Relaxed structures: Fm-3m CeO2(111) on P-3m1 La2O3(0001)

1 cell of CeO2(111) on 1 of La2O3(0001), with [1-10] along [11-20]; the film is strained by +2.4% and +2.4% in the plane and −2.3% along its normal. The learned potential PET-MAD placed the film on the substrate, for up to three pairs of terminations. DFT then relaxed up to 6 Å on each side of the interface, with the rest of the substrate held and the rest of the film rigid, and the same atoms of each slab alone.

The strained slab of Fm-3m CeO2(111) alone (6 Ce and 12 O atoms), relaxed in r2SCAN+rVV10:
18
Lattice="3.9241 0 0 -1.9621 3.3984 0 0 0 30.24" pbc="T T F"
O -0.001 2.26 6.804
Ce 1.961 1.128 7.512
O 1.961 3.393 8.276
O 1.961 1.128 9.763
Ce 1.961 3.393 10.538
O -0.001 2.261 11.294
O 1.961 3.393 12.833
Ce -0.001 2.261 13.591
O 1.961 1.128 14.35
O -0.001 2.261 15.892
Ce 1.961 1.128 16.649
O 1.961 3.393 17.408
O 1.961 1.128 18.946
Ce 1.958 3.396 19.694
O 0.001 2.261 20.46
O 1.963 3.394 21.939
Ce 0 2.259 22.717
O 1.965 1.129 23.409
